Relaxed structures: MoN on BeTe(110)

The contact is strained to fit the semiconductor's face, in one or more orientations, and the learned potential PET-MAD chose the terminations. DFT then relaxed each cell, with the semiconductor's middle held.

A periodic cell with two interfaces (Be61Mo53N64Te54), relaxed in r2SCAN:
232
Lattice="8.0047 0 0 0 11.3204 0 -0.0843 -0.3314 42.451" pbc="T T T"
Be 2.001 2.83 0
Be 6.003 2.83 0
Te 0 4.245 0
Te 4.002 4.245 0
Be 2.001 8.49 0
Be 6.003 8.49 0
Te 0 9.905 0
Te 4.002 9.905 0
Be 0 0 2.001
Be 4.002 0 2.001
Te 2.001 1.415 2.001
Te 6.003 1.415 2.001
Be 0 5.66 2.001
Be 4.002 5.66 2.001
Te 2.001 7.075 2.001
Te 6.003 7.075 2.001
Be 2.001 2.83 4.002
Be 6.004 2.83 4.002
Te 0 4.245 4.002
Te 4.002 4.245 4.002
Be 2.001 8.49 4.002
Be 6.004 8.49 4.002
Te 0 9.905 4.002
Te 4.002 9.905 4.002
Be 0 0 6.003
Be 4.002 0 6.003
Te 2.001 1.415 6.003
Te 6.003 1.415 6.003
Be 0 5.66 6.003
Be 4.002 5.66 6.003
Te 2.001 7.075 6.003
Te 6.003 7.075 6.003
Be 6.001 2.843 8
Te 4 4.244 8.008
Te -0.002 4.251 8.037
Be 1.997 8.509 7.971
Be 6.009 8.511 7.973
Te -0.001 9.929 8.007
Te 4.004 9.915 8.011
Be 2.002 2.792 8.054
Be 0.086 0.127 9.956
Be 3.916 0.066 9.988
Te 5.989 1.424 10.016
Be 3.989 5.622 10.03
Te 2.002 7.032 9.96
Te 5.997 7.062 9.972
Te 2.019 1.521 10.1
Be 0 5.635 10.092
Be 2.026 8.807 11.482
Be 6.008 3.163 11.642
Be 5.98 8.819 11.556
Te 0.025 9.969 11.962
Te 3.978 10 12.074
Te 0.004 4.319 12.198
Te 4.124 4.518 12.185
Be 2.129 3.637 13.323
Be 0.592 10.16 14.496
Be 6.991 4.23 14.645
Be 4.834 6.03 14.648
Be 3.404 11.009 14.563
N 2.265 3.273 14.861
N 0.811 8.48 14.914
N 1.76 -0.029 15.024
N 4.479 0.993 15.04
N 3.116 6.33 15.012
N 7.403 2.581 15.077
Be 7.043 8.554 15.089
N 6.964 10.334 15.117
N 5.454 4.527 15.241
N 5.869 7.367 15.178
N 0.143 5.436 15.36
N 3.972 9.625 15.386
Mo 1.448 6.874 15.603
Mo 7.759 0.794 15.944
Mo 5.558 2.346 15.96
Mo 2.912 1.831 16.089
Mo 3.327 4.442 16.278
Mo 5.505 10.842 16.279
Mo 0.796 3.696 16.398
Mo 4.397 7.99 16.506
Mo 2.243 9.851 16.53
Mo 6.534 5.954 16.635
N 2.379 7.871 17.144
N 1.168 1.72 17.308
N 4.457 5.906 17.259
N 6.321 1.171 17.436
N 0.415 10.327 17.437
N 3.517 -0.048 17.52
N 4.215 2.892 17.499
N 1.847 5.149 17.585
N 7.853 7.38 17.577
N 5.63 9.227 17.667
N 7.091 4.162 17.756
Mo 2.337 3.357 18.482
Mo 1.773 -0.026 18.638
Mo 6.828 10.693 18.621
Mo 5.335 4.754 18.688
Mo 0.098 5.718 18.734
Mo 1.136 8.72 18.657
Mo 7.88 2.483 18.758
Mo 3.433 6.796 18.785
Mo 3.782 9.549 18.757
Mo 4.727 1.314 18.933
Mo 6.202 7.571 18.855
N 2.816 1.632 19.831
N 0.021 0.63 19.931
N 6.009 2.726 19.918
N 3.631 4.406 19.89
N 1.597 6.876 19.947
N 0.845 3.886 19.998
N 5.117 10.724 20.003
N 4.397 7.947 20.128
N 7.388 9.027 20.055
N 6.554 5.568 20.189
N 2.183 10.003 20.163
Mo 7.762 7.113 20.929
Mo 6.124 0.933 21.109
Mo 4.211 2.71 21.05
Mo 4.621 5.965 21.066
Mo 3.611 0.212 21.163
Mo 1.097 2.138 21.157
Mo 2.186 5.053 21.306
Mo 7.17 3.962 21.389
Mo 5.7 9.047 21.439
Mo 2.693 8.448 21.512
Mo 0.594 10.232 21.545
N 5.22 4.284 22.292
N 6.007 7.156 22.326
N 1.833 0.39 22.443
N 7.45 2.091 22.43
N 2.573 3.204 22.353
N 0.335 5.469 22.377
N 3.025 6.619 22.351
N 0.841 8.351 22.445
N 3.986 9.798 22.453
N 6.683 10.598 22.451
N 4.63 1.273 22.629
Mo 0.755 3.606 23.374
Mo 4.471 7.957 23.517
Mo 6.591 5.413 23.575
Mo 2.045 9.831 23.629
Mo 0.137 0.337 23.698
Mo 5.864 2.892 23.701
Mo 3.522 4.934 23.673
Mo 7.039 8.616 23.691
Mo 1.473 6.604 23.919
Mo 2.949 1.634 24.022
Mo 5.036 10.981 24.011
N 4.846 6.184 24.704
N 2.629 8.087 24.712
N 6.357 1.046 24.826
N 4.11 3.092 24.796
N 7.264 3.822 24.807
N 7.674 6.973 24.81
N 0.256 9.913 24.792
N 1.047 1.959 24.875
N 1.869 4.8 24.852
N 3.236 11.072 24.889
N 5.432 9.117 24.957
Mo 5.484 4.386 25.722
Mo 3.044 6.367 25.943
Mo 4.592 1.212 26.078
Mo 0.995 8.28 26.105
Mo 6.51 10.639 26.058
Mo 1.844 0.517 26.177
Mo 2.385 3.18 26.178
Mo 6.357 7.66 26.169
Mo 7.616 2.318 26.428
N 7.941 0.435 27.124
N 5.767 2.713 27.098
N 3.867 4.709 27.059
N 6.401 5.726 27.141
N 4.891 10.722 27.147
N 7.299 8.982 27.182
N 1.944 9.85 27.234
N 0.528 3.609 27.262
N 4.43 7.557 27.262
Mo 3.714 9.316 27.548
Be 4.88 5.973 27.645
Be 7.759 5.035 27.664
Be 4.454 3.379 27.821
Be 0.341 10.227 27.764
Te 1.471 6.665 28.289
Te 2.79 1.582 28.506
Te 3.852 9.388 30.32
Te -0.031 9.627 30.348
Te 7.875 3.975 30.415
Be 1.815 8.004 30.388
Be 1.932 2.711 30.523
Te 3.965 4.116 30.508
Be 5.981 8.44 30.827
Be 5.904 2.85 30.959
Te 5.91 1.013 32.431
Te 1.925 1.111 32.391
Be -0.034 10.98 32.397
Be 3.874 10.991 32.377
Be 7.929 5.28 32.456
Be 3.928 5.416 32.532
Te 1.885 6.721 32.457
Te 5.959 6.764 32.504
Be 1.923 2.481 34.44
Be 1.9 8.152 34.439
Te 3.903 9.572 34.404
Te 7.934 9.599 34.438
Be 5.91 2.477 34.457
Te 3.921 3.912 34.46
Te 7.916 3.885 34.46
Be 5.936 8.196 34.481
Te 1.917 1.084 36.447
Te 5.919 1.084 36.447
Be 3.918 5.329 36.447
Be 7.92 5.329 36.447
Te 1.917 6.744 36.447
Te 5.919 6.744 36.447
Be 3.918 10.989 36.447
Be 7.92 10.989 36.447
Be 1.917 2.499 38.449
Be 5.919 2.499 38.449
Te 3.918 3.914 38.449
Te 7.92 3.914 38.449
Be 1.917 8.159 38.449
Be 5.919 8.159 38.449
Te 3.918 9.574 38.449
Te 7.92 9.574 38.449
Te 1.917 1.084 40.45
Te 5.919 1.084 40.45
Be 3.918 5.329 40.45
Be 7.92 5.329 40.45
Te 1.917 6.744 40.45
Te 5.919 6.744 40.45
Be 3.918 10.989 40.45
Be 7.92 10.989 40.45

A periodic cell with two interfaces (Be53Mo54N60Te47), relaxed in r2SCAN:
214
Lattice="4.0024 5.6602 0 -12.0071 5.6602 0 3.115 0.9286 38.7672" pbc="T T T"
Be -6.003 2.83 0
Be -2.001 2.83 0
Be 2.001 2.83 0
Te -8.005 4.245 0
Te -4.002 4.245 0
Te 0 4.245 0
Be -6.003 8.49 0
Te -8.005 9.905 0
Te -2.001 1.415 2.001
Be -8.005 5.66 2.001
Be -4.002 5.66 2.001
Be 0 5.66 2.001
Be 4.002 5.66 2.001
Te -10.006 7.075 2.001
Te -6.003 7.075 2.001
Te -2.001 7.075 2.001
Be -2.001 2.83 4.002
Be 2.001 2.83 4.002
Te -8.005 4.245 4.002
Te -4.002 4.245 4.002
Te 0 4.245 4.002
Be -6.003 8.49 4.002
Be -2.001 8.49 4.002
Te -8.005 9.905 4.002
Te -2.001 1.415 6.003
Be -8.005 5.66 6.003
Be -4.002 5.66 6.003
Be 0 5.66 6.003
Be 4.002 5.66 6.003
Te -10.006 7.075 6.003
Te -6.003 7.075 6.003
Te -2.001 7.075 6.003
Be -2.015 2.829 8.021
Te -4.016 4.222 7.973
Te 0.008 4.21 8.004
Be -6.025 8.478 8.031
Be -2.006 8.455 8.039
Te -7.999 9.907 7.991
Te -3.997 9.871 7.986
Be 2.037 2.806 8.075
Be -7.964 5.986 9.546
Be -4.003 6.033 9.483
Be -0.006 6.03 9.526
Be 3.971 5.7 9.932
Te -2.016 7.147 10.133
Te -5.988 7.151 10.118
Te 1.97 7.202 10.075
Te -9.983 7.052 10.15
Te 3.451 4.532 11.927
Be -9.528 7.932 12.712
Be 0.949 7.122 13.04
Be -3.726 4.279 13.16
Be -4.421 7.064 13.192
Be -5.067 9.813 13.211
N -4.837 5.457 13.549
N -0.126 8.344 13.523
N 1.147 2.473 13.642
N 0.46 5.558 13.589
N -5.479 8.248 13.588
N -2.245 4.686 13.748
N -6.171 10.907 13.739
N -1.615 1.832 13.782
N -7.617 4.597 13.814
N -8.381 7.374 13.799
N -2.966 7.476 13.84
Mo 4.176 6.335 14.2
Mo -0.431 3.67 14.26
Mo -6.648 6.404 14.368
Mo -1.248 6.466 14.357
Mo -7.255 9.171 14.355
Mo -1.905 9.25 14.354
N 2.995 4.538 14.772
Mo -2.687 3.07 15.114
Mo 1.71 5.947 15.149
Mo -8.923 5.729 15.247
Mo -3.526 5.801 15.243
Mo 2.37 2.699 15.293
Mo -4.164 8.642 15.301
N 0.546 3.762 16.103
N -4.784 3.92 16.058
N -5.314 6.811 16.075
N -0.042 6.768 16.065
N 1.338 1.064 16.176
N -6.099 9.48 16.18
Mo -0.54 1.97 16.526
Mo 4.135 5.059 16.482
Mo -6.555 5.03 16.612
Mo -1.198 5.057 16.56
Mo -7.219 7.58 16.597
Mo -1.893 7.64 16.613
N -2.221 3.109 17.114
N 2.279 5.804 17.188
N 3.198 3.131 17.308
N -8.397 5.881 17.337
N -2.992 5.945 17.26
N -3.55 8.851 17.327
Mo -3.864 3.935 18.06
Mo 0.905 7.138 18.143
Mo 2.105 1.498 18.237
Mo 1.479 4.075 18.151
Mo -4.668 7.113 18.166
Mo -5.321 9.686 18.219
N -0.242 5.222 18.489
N -5.654 5.255 18.575
N -1.043 7.979 18.605
N -7.109 10.859 18.595
N 0.195 2.25 18.65
N -6.546 7.955 18.707
Mo -1.492 3.451 19.212
Mo 3.01 6.017 19.215
Mo -7.501 5.942 19.323
Mo -8.278 9.144 19.297
Mo -1.759 6.08 19.546
Mo -2.48 9.211 19.626
N -3.19 4.736 19.738
N -3.431 7.409 19.764
N 1.601 7.355 20.093
N 2.007 4.395 20.187
N -8.91 7.279 20.255
Mo -5.346 8.141 20.425
N -4.367 9.977 20.444
Mo -6.149 11.143 20.455
Mo -0.112 8.533 20.58
Mo 1.131 2.331 20.705
Mo -4.631 5.452 20.879
N -6.442 6.489 21.081
N -0.64 3.471 21.18
N 3.997 6.32 21.155
Mo 0.471 5.258 21.317
N -0.909 6.713 21.28
N -7.097 9.337 21.324
N -1.782 9.435 21.555
Mo -2.168 4.812 21.844
Mo -2.787 7.378 21.863
Mo 3.07 4.681 22.209
Mo -7.419 5.091 22.173
Mo 2.426 7.297 22.184
Mo -7.971 7.572 22.169
N -3.127 3.092 22.465
N -4.586 8.342 22.547
N 2.211 2.799 22.558
N -5.315 11.373 22.692
N -3.929 5.763 22.765
Mo 0.927 1.259 23.114
N 0.864 6.088 23.117
Mo 0.351 3.832 23.405
Mo -6.153 9.395 23.43
Mo -4.76 3.84 23.65
N -1.451 4.944 23.812
Mo -5.447 6.939 23.791
N 4.226 5.076 23.884
N -0.731 2.147 24.028
N -6.443 5.006 24.03
N -2.077 7.737 23.987
Mo 3.164 3.3 24.397
Mo -8.158 6.075 24.425
Mo -3.745 8.95 24.42
Mo -2.527 3.227 24.464
Mo -0.562 6.67 24.469
Mo 2.387 5.83 24.561
Mo -3.289 5.737 24.812
N -7.133 7.884 24.927
N 1.995 1.468 25.097
N 1.324 4.08 25.11
N -5.356 10.013 25.311
N -4.099 4.009 25.6
Be 5.58 5.596 25.576
N 0.995 7.248 25.587
N -4.563 7.307 25.555
Be -5.804 8.375 25.842
Be 1.332 2.684 25.966
Be 0.363 8.418 26.549
Te -1.32 5.309 26.797
Te 3.642 5.13 26.942
Te 1.128 2.423 28.602
Te -6.816 7.98 28.666
Te -2.908 8.175 28.694
Be -1.037 6.641 28.843
Be 3.159 6.604 28.788
Te 1.065 7.923 28.811
Be -8.873 6.926 29.19
Be -4.804 6.908 29.249
Be 1.113 3.804 30.716
Be -6.903 9.397 30.725
Be -2.886 9.412 30.748
Be -2.884 3.727 30.76
Te -4.867 5.134 30.8
Te -0.919 5.156 30.77
Te 3.133 5.182 30.774
Te -4.9 10.824 30.776
Te 1.114 2.344 32.764
Be -8.892 6.589 32.764
Be -4.89 6.589 32.764
Be -0.887 6.589 32.764
Be 3.115 6.589 32.764
Te -6.891 8.004 32.764
Te -2.888 8.004 32.764
Te 1.114 8.004 32.764
Be -2.888 3.759 34.765
Be 1.114 3.759 34.765
Te -4.89 5.174 34.765
Te -0.887 5.174 34.765
Te 3.115 5.174 34.765
Be -6.891 9.419 34.765
Be -2.888 9.419 34.765
Te -4.89 10.834 34.765
Te 1.114 2.344 36.766
Be -8.892 6.589 36.766
Be -4.89 6.589 36.766
Be -0.887 6.589 36.766
Be 3.115 6.589 36.766
Te -6.891 8.004 36.766
Te -2.888 8.004 36.766
Te 1.114 8.004 36.766

A periodic cell with two interfaces (Be39Mo40N49Te36), relaxed in r2SCAN:
164
Lattice="0 5.6602 0 -12.0071 0 0 0.8542 -0.4975 39.2148" pbc="T T T"
Be -10.006 2.83 0
Be -6.003 2.83 0
Be -2.001 2.83 0
Te -8.005 4.245 0
Te -4.002 4.245 0
Te 0 4.245 0
Be -8.005 0 2.001
Be -4.002 0 2.001
Be 0 0 2.001
Te -10.006 1.415 2.001
Te -6.004 1.415 2.001
Te -2.001 1.415 2.001
Be -10.006 2.83 4.002
Be -6.003 2.83 4.002
Be -2.001 2.83 4.002
Te -8.005 4.245 4.002
Te -4.002 4.245 4.002
Te 0 4.245 4.002
Be -8.005 0 6.003
Be -4.002 0 6.003
Be 0 0 6.003
Te -10.006 1.415 6.003
Te -6.003 1.415 6.003
Te -2.001 1.415 6.003
Be -10.05 2.804 8.04
Be -6 2.854 8.016
Te -8.021 4.211 7.989
Te -3.99 4.223 8.012
Te -0.004 4.226 7.96
Be -1.964 2.764 8.055
Be -8.041 0.33 9.533
Be -3.945 0.342 9.589
Be -0.124 -0.127 10.008
Te -10.017 1.446 10.102
Te -6.029 1.458 10.093
Te -1.993 1.482 10.115
N -0.168 4.486 11.25
Be -9.286 2.194 12.569
Be -6.35 2.208 12.569
Mo -0.168 4.147 12.91
N -9.277 0.562 13.193
N -7.764 2.999 13.183
N -10.539 3.068 13.241
N -6.261 0.475 13.288
N -5.035 3.027 13.296
N -1.741 3.084 13.368
N -0.383 0.379 13.471
N -3.263 0.265 13.627
Mo -9.283 4.433 14.119
Mo -6.51 4.428 14.113
Mo -4.599 1.461 14.327
Mo -10.835 0.82 14.435
Mo -1.895 1.512 14.389
Mo -3.325 3.967 14.532
Mo -7.783 1.182 14.572
N -5.102 4.49 15.637
N -10.722 4.615 15.65
N -9.509 1.839 15.73
N -7.883 4.242 15.722
N -1.802 4.691 15.709
N -6.115 1.689 15.798
N -0.361 1.679 15.891
N -3.313 1.475 15.95
Mo -9.076 0.076 16.626
Mo -6.537 -0.073 16.748
Mo -11.01 3.039 16.742
Mo -4.615 2.823 16.761
Mo -1.787 3.049 16.807
Mo -7.841 2.436 16.9
Mo -3.448 5.266 16.88
Mo -0.339 -0.207 17.006
N -10.643 0.352 18.123
N -4.952 0.458 18.183
N -1.946 0.476 18.152
N -9.467 3.207 18.17
N -6.239 3.263 18.192
N -3.288 2.935 18.347
N -0.305 2.901 18.337
N -7.826 -0.005 18.395
Mo -9.172 1.459 19.148
Mo -6.584 1.486 19.194
Mo -11.091 4.292 19.188
Mo -4.612 4.338 19.185
Mo -1.939 4.473 19.213
Mo -0.246 1.056 19.333
Mo -3.386 1.159 19.56
Mo -7.871 3.882 19.564
N -5.031 1.814 20.648
N -7.897 1.386 20.746
N -10.809 1.89 20.653
N -1.756 1.881 20.651
N -9.586 4.6 20.681
N -6.241 4.596 20.708
N -3.396 4.306 20.849
N -0.392 4.369 20.858
Mo -1.725 0.131 21.623
Mo -4.706 0.025 21.727
Mo -11.023 0.156 21.689
Mo -9.18 2.805 21.807
Mo -6.565 2.751 21.835
Mo -7.934 5.176 21.809
Mo -3.378 2.507 21.906
Mo -0.409 2.607 22.079
N -6.4 0.796 22.803
N -9.281 0.935 22.798
N -10.774 3.367 23.038
N -5.016 3.342 23.1
N -3.253 0.058 23.186
N -0.271 0.08 23.301
N -1.919 3.355 23.288
N -7.891 3.797 23.345
Mo -4.684 1.403 23.956
Mo -1.853 1.398 24.061
Mo -10.996 1.563 24.149
Mo -7.701 1.687 24.098
Mo 0.065 4.079 24.626
Mo -6.427 3.929 24.785
Mo -3.092 4.355 24.806
N -10.348 -0.285 25.056
N -3.364 2.277 25.168
N -4.928 5.298 25.187
N -9.31 2.042 25.342
N -1.635 5.235 25.312
N -7.665 -0.029 25.415
N -0.498 2.162 25.419
Mo -9.105 3.949 25.441
N -5.989 2.084 25.477
Be -6.196 0.49 25.927
Be -9.127 0.603 25.948
Be -4.52 2.338 26.34
Be -0.895 2.293 27.006
Te -11.065 3.762 27.421
Te -7.339 3.589 27.488
Te -3.041 3.684 27.581
Te -5.176 0.905 29.091
Te -9.16 0.973 29.136
Te -1.134 0.932 29.163
Be -7.199 5.241 29.286
Be -11.118 5.278 29.322
Be -3.173 5.254 29.365
Be -9.149 2.328 31.186
Be -5.169 2.311 31.154
Be -1.139 2.344 31.193
Te -11.148 3.749 31.228
Te -7.155 3.743 31.226
Te -3.156 3.734 31.259
Te -9.152 0.918 33.211
Te -5.149 0.918 33.211
Te -1.147 0.918 33.211
Be -11.153 5.163 33.211
Be -7.151 5.163 33.211
Be -3.148 5.163 33.211
Be -9.152 2.333 35.212
Be -5.149 2.333 35.212
Be -1.147 2.333 35.212
Te -11.153 3.748 35.212
Te -7.151 3.748 35.212
Te -3.148 3.748 35.212
Te -9.152 0.918 37.214
Te -5.149 0.918 37.214
Te -1.147 0.918 37.214
Be -11.153 5.163 37.214
Be -7.151 5.163 37.214
Be -3.148 5.163 37.214
